Relaxed structures from a DFT study of HNMe2 adsorbed on fluorinated bixbyite In2O3(111), with 3.4 bridging F per nm²

They can include metastable forms and reference structures, such as a clean host or a free molecule. Learned potentials proposed many of the starting structures, and made any amorphous part.

A slab (C2F12H7In48NO66), relaxed in r2SCAN+rVV10 with the first 43 atoms held:
136
Lattice="14.3236 0 0 -7.1618 12.4046 0 0 0 30" pbc="T T F"
F 4.151 0.143 5.001
F 12.12 3.526 5
F 5.206 8.733 5
F -0.077 6.39 5.285
F 1.662 9.144 5.285
F -1.592 9.274 5.285
O 3.451 6.006 5.653
O -3.689 6.41 5.653
O 0.231 12.391 5.653
O 8.844 3.03 5.839
O 5.36 3.228 5.839
O 7.274 6.145 5.839
O 10.521 0.148 5.889
O 2.026 3.216 5.889
O 8.93 9.039 5.889
In -1.907 5.341 6.19
In 3.485 8.084 6.189
In -1.586 11.382 6.19
In 3.672 1.929 6.34
In 7.034 1.99 6.258
In 10.812 2.217 6.339
In 9.079 5.097 6.258
In 5.365 5.315 6.258
In 6.994 8.256 6.339
In -0.003 8.269 6.433
In 1.715 5.209 6.535
In -3.512 8.311 6.535
In 1.789 11.287 6.535
In 0.351 2.24 6.654
In -5.401 10.977 6.654
In 5.042 11.591 6.654
O 1.878 0.639 6.799
O 12.827 1.309 6.797
O 6.772 10.455 6.797
O -0.246 4.362 7.107
O 3.502 10.012 7.106
O -3.265 10.432 7.107
O 5.278 0.785 7.202
O 11.001 4.179 7.202
O 5.2 7.438 7.201
O -1.668 7.31 7.318
O 1.661 7.307 7.317
O -0.001 10.191 7.318
O 7.31 2.26 8.323
O 5.443 4.95 8.331
O 8.71 5.211 8.324
O 10.556 1.843 8.532
O 3.477 2.342 8.536
O 7.442 8.219 8.534
O 1.936 4.872 8.705
O -3.91 8.297 8.713
O 1.97 11.64 8.707
O 0.293 2.018 8.834
O -5.556 11.13 8.839
O 5.261 11.65 8.834
In 2.058 0.863 9.146
In 6.88 10.185 9.15
In 5.418 1.294 9.203
In 12.539 1.35 9.155
In 10.492 4.044 9.202
In 5.56 7.066 9.207
In 0 4.135 9.305
In -3.567 10.329 9.338
In 3.57 10.337 9.309
In 8.756 1.206 9.449
In 7.156 4.139 9.368
In 3.821 4.217 9.466
In 1.779 6.922 9.466
In 8.897 6.985 9.454
In -2.061 7.413 9.486
In 0.258 10.49 9.482
O -0.293 6.243 9.769
O 1.89 9.024 9.787
O -1.607 9.545 9.839
O -1.927 3.392 9.934
O 5.178 9.041 9.931
O -3.266 12.376 9.916
O 6.894 0.068 10.096
O 10.828 5.924 10.103
O 3.755 6.43 10.129
O 5.593 3.045 10.383
O 8.884 3.33 10.375
O 6.993 6.037 10.38
O 1.665 0.966 11.301
O 12.656 0.956 11.301
O 7.159 10.482 11.294
O 9.138 0.858 11.455
O 0.254 3.929 11.511
O 3.327 4.087 11.467
O 9.028 7.491 11.456
O 3.628 10.665 11.516
O -3.877 10.232 11.572
O 1.473 6.974 11.833
O -1.902 7.586 11.77
O 0.388 10.236 11.826
In -0.37 6.025 11.946
In 2.104 9.091 11.964
In -1.703 3.051 12.101
In 5.356 9.401 12.095
In -1.747 9.691 12.099
In -3.65 12.386 12.075
In -7.161 12.402 12.17
In 7.341 0.05 12.285
In 3.494 6.056 12.319
In 10.639 6.314 12.277
In 10.842 0.184 12.444
In 1.894 2.935 12.447
In 8.732 9.305 12.429
In 8.97 2.965 12.454
In 5.239 3.176 12.463
In 7.278 6.289 12.456
O -1.754 11.744 12.674
O -2.023 5.039 12.766
O 3.781 8.135 12.756
O 7.065 2.148 12.878
O 8.959 5.058 12.869
O 5.459 5.249 12.879
O 3.655 1.867 13.028
O 10.894 2.256 13.016
O 6.917 8.31 13.007
F 0.054 1.889 13.331
F 5.494 11.513 13.333
F -5.602 11.394 13.362
F 2.171 4.766 13.649
F 1.955 11.933 13.65
F -4.188 8.062 13.688
H 0.048 8.009 14.182
N -1.707 9.171 14.344
H -2.326 8.36 14.354
H 0.292 9.679 14.735
C -0.362 8.807 14.807
H -3.343 10.369 14.893
H -1.759 11.116 15.142
C -2.32 10.187 15.219
H -0.371 8.462 15.845
H -2.335 9.842 16.256

A slab (C2F12H7In48NO66), relaxed in r2SCAN+rVV10 with the first 43 atoms held:
136
Lattice="14.3236 0 0 -7.1618 12.4046 0 0 0 30" pbc="T T F"
F 4.151 0.143 5.001
F 12.12 3.526 5
F 5.206 8.733 5
F -0.077 6.39 5.285
F 1.662 9.144 5.285
F -1.592 9.274 5.285
O 3.451 6.006 5.653
O -3.689 6.41 5.653
O 0.231 12.391 5.653
O 8.844 3.03 5.839
O 5.36 3.228 5.839
O 7.274 6.145 5.839
O 10.521 0.148 5.889
O 2.026 3.216 5.889
O 8.93 9.039 5.889
In -1.907 5.341 6.19
In 3.485 8.084 6.189
In -1.586 11.382 6.19
In 3.672 1.929 6.34
In 7.034 1.99 6.258
In 10.812 2.217 6.339
In 9.079 5.097 6.258
In 5.365 5.315 6.258
In 6.994 8.256 6.339
In -0.003 8.269 6.433
In 1.715 5.209 6.535
In -3.512 8.311 6.535
In 1.789 11.287 6.535
In 0.351 2.24 6.654
In -5.401 10.977 6.654
In 5.042 11.591 6.654
O 1.878 0.639 6.799
O 12.827 1.309 6.797
O 6.772 10.455 6.797
O -0.246 4.362 7.107
O 3.502 10.012 7.106
O -3.265 10.432 7.107
O 5.278 0.785 7.202
O 11.001 4.179 7.202
O 5.2 7.438 7.201
O -1.668 7.31 7.318
O 1.661 7.307 7.317
O -0.001 10.191 7.318
O 7.31 2.257 8.325
O 5.444 4.951 8.332
O 8.709 5.211 8.324
O 10.553 1.843 8.533
O 3.477 2.343 8.534
O 7.442 8.218 8.536
O 1.936 4.872 8.705
O -3.911 8.296 8.713
O 1.968 11.64 8.708
O 0.291 2.019 8.833
O -5.555 11.129 8.838
O 5.26 11.65 8.834
In 2.057 0.863 9.143
In 6.88 10.186 9.149
In 5.418 1.293 9.204
In 12.538 1.351 9.154
In 10.489 4.043 9.201
In 5.561 7.067 9.207
In 0 4.136 9.304
In -3.563 10.328 9.34
In 3.57 10.339 9.309
In 7.156 4.138 9.367
In 8.755 1.204 9.454
In 3.821 4.217 9.464
In 1.781 6.923 9.466
In 8.897 6.984 9.459
In -2.063 7.413 9.482
In 0.257 10.489 9.483
O -0.292 6.244 9.766
O 1.889 9.027 9.788
O -1.603 9.545 9.841
O -1.929 3.395 9.933
O 5.177 9.042 9.93
O -3.267 12.378 9.913
O 6.891 0.065 10.103
O 10.823 5.921 10.102
O 3.757 6.43 10.127
O 5.593 3.045 10.382
O 8.882 3.33 10.378
O 6.995 6.038 10.381
O 1.661 0.97 11.296
O 12.652 0.959 11.3
O 7.158 10.484 11.293
O 9.133 0.856 11.46
O 0.253 3.932 11.511
O 3.326 4.087 11.466
O 9.03 7.489 11.467
O 3.628 10.667 11.517
O -3.875 10.226 11.563
O -1.914 7.581 11.747
O 1.476 6.976 11.826
O 0.389 10.23 11.845
In -0.366 6.029 11.94
In 2.108 9.091 11.964
In -1.705 3.055 12.099
In 5.357 9.402 12.094
In -1.741 9.669 12.113
In -3.657 12.378 12.07
In 14.321 0.002 12.166
In 7.333 0.043 12.291
In 3.495 6.056 12.317
In 10.64 6.318 12.274
In 10.84 0.186 12.446
In 1.893 2.934 12.444
In 8.733 9.311 12.432
In 8.965 2.964 12.456
In 5.236 3.173 12.462
In 7.277 6.289 12.458
O -1.768 11.727 12.674
O -2.02 5.046 12.769
O 3.784 8.133 12.756
O 7.06 2.143 12.881
O 8.961 5.06 12.874
O 5.459 5.246 12.879
O 3.654 1.862 13.023
O 10.892 2.259 13.015
O 6.917 8.312 13.006
F 0.052 1.893 13.329
F 5.494 11.518 13.332
F -5.599 11.408 13.35
F 2.168 4.767 13.646
F -4.173 8.136 13.695
F 1.956 11.941 13.657
H -1.429 7.057 14.301
H 0.118 7.954 14.328
N -1.618 9.156 14.389
H -2.61 8.988 14.568
C -0.903 7.914 14.721
H -0.089 10.485 14.957
H -1.717 11.165 15.007
C -1.13 10.276 15.216
H -0.837 7.775 15.804
H -1.183 10.023 16.279

A slab (C2F12H7In48NO66), relaxed in r2SCAN+rVV10 with the first 43 atoms held:
136
Lattice="14.3236 0 0 -7.1618 12.4046 0 0 0 30" pbc="T T F"
F 4.151 0.143 5.001
F 12.12 3.526 5
F 5.206 8.733 5
F -0.077 6.39 5.285
F 1.662 9.144 5.285
F -1.592 9.274 5.285
O 3.451 6.006 5.653
O -3.689 6.41 5.653
O 0.231 12.391 5.653
O 8.844 3.03 5.839
O 5.36 3.228 5.839
O 7.274 6.145 5.839
O 10.521 0.148 5.889
O 2.026 3.216 5.889
O 8.93 9.039 5.889
In -1.907 5.341 6.19
In 3.485 8.084 6.189
In -1.586 11.382 6.19
In 3.672 1.929 6.34
In 7.034 1.99 6.258
In 10.812 2.217 6.339
In 9.079 5.097 6.258
In 5.365 5.315 6.258
In 6.994 8.256 6.339
In -0.003 8.269 6.433
In 1.715 5.209 6.535
In -3.512 8.311 6.535
In 1.789 11.287 6.535
In 0.351 2.24 6.654
In -5.401 10.977 6.654
In 5.042 11.591 6.654
O 1.878 0.639 6.799
O 12.827 1.309 6.797
O 6.772 10.455 6.797
O -0.246 4.362 7.107
O 3.502 10.012 7.106
O -3.265 10.432 7.107
O 5.278 0.785 7.202
O 11.001 4.179 7.202
O 5.2 7.438 7.201
O -1.668 7.31 7.318
O 1.661 7.307 7.317
O -0.001 10.191 7.318
O 7.312 2.239 8.33
O 5.453 4.938 8.323
O 8.71 5.202 8.324
O 10.554 1.841 8.535
O 3.481 2.336 8.534
O 7.446 8.221 8.533
O 1.926 4.871 8.711
O -3.908 8.289 8.708
O 1.972 11.646 8.705
O 0.296 2.033 8.84
O -5.563 11.137 8.834
O 5.263 11.65 8.834
In 12.544 1.353 9.148
In 2.058 0.868 9.15
In 5.42 1.282 9.208
In 10.489 4.045 9.203
In 5.569 7.064 9.202
In 6.88 10.185 9.154
In -0.007 4.157 9.338
In -3.582 10.329 9.307
In 3.577 10.337 9.305
In 7.158 4.128 9.367
In 8.758 1.201 9.464
In 3.822 4.214 9.451
In 1.769 6.914 9.482
In 8.897 6.982 9.451
In -2.055 7.384 9.484
In 0.275 10.485 9.466
O -0.305 6.245 9.841
O 1.898 9.03 9.771
O -1.604 9.533 9.782
O -1.929 3.391 9.921
O 5.183 9.039 9.933
O -3.263 12.369 9.931
O 6.874 0.038 10.127
O 10.818 5.933 10.101
O 3.775 6.415 10.103
O 5.598 3.037 10.378
O 8.886 3.321 10.382
O 6.994 6.03 10.375
O 1.66 0.961 11.293
O 12.649 0.961 11.299
O 7.162 10.481 11.301
O 9.118 0.838 11.467
O 3.324 4.066 11.451
O 9.009 7.482 11.457
O -3.897 10.216 11.514
O 3.628 10.659 11.512
O 0.235 3.942 11.569
O 1.543 6.962 11.761
O -1.902 7.629 11.828
O 0.38 10.194 11.83
In 2.124 9.071 11.948
In -1.772 9.688 11.954
In -1.738 3.057 12.079
In -0.337 6.056 12.111
In 5.366 9.401 12.1
In -3.665 12.346 12.095
In 14.319 0.002 12.168
In 3.521 6.051 12.282
In 10.61 6.325 12.282
In 0.166 12.403 12.317
In 10.833 0.174 12.444
In 1.892 2.915 12.43
In 8.74 9.296 12.444
In 8.95 2.947 12.462
In 5.233 3.157 12.453
In 7.266 6.283 12.454
O -2.114 5.022 12.704
O 3.804 8.13 12.765
O -1.78 11.614 12.753
O 7.044 2.102 12.878
O 8.929 5.043 12.874
O 5.458 5.229 12.869
O 3.661 1.836 13.009
O 10.877 2.236 13.025
O 6.92 8.305 13.017
F -5.562 11.406 13.332
F 5.494 11.51 13.331
F 0.082 1.859 13.352
F 1.946 11.899 13.647
F 2.238 4.751 13.654
F -4.145 8.124 13.651
H 0.419 8.613 14.168
N -0.333 6.651 14.368
H -1.283 7.015 14.411
H 1.617 7.378 14.636
C 0.592 7.719 14.776
H -1.004 4.763 14.981
H 0.735 5.065 15.227
C -0.262 5.497 15.29
H 0.451 7.992 15.825
H -0.464 5.811 16.317
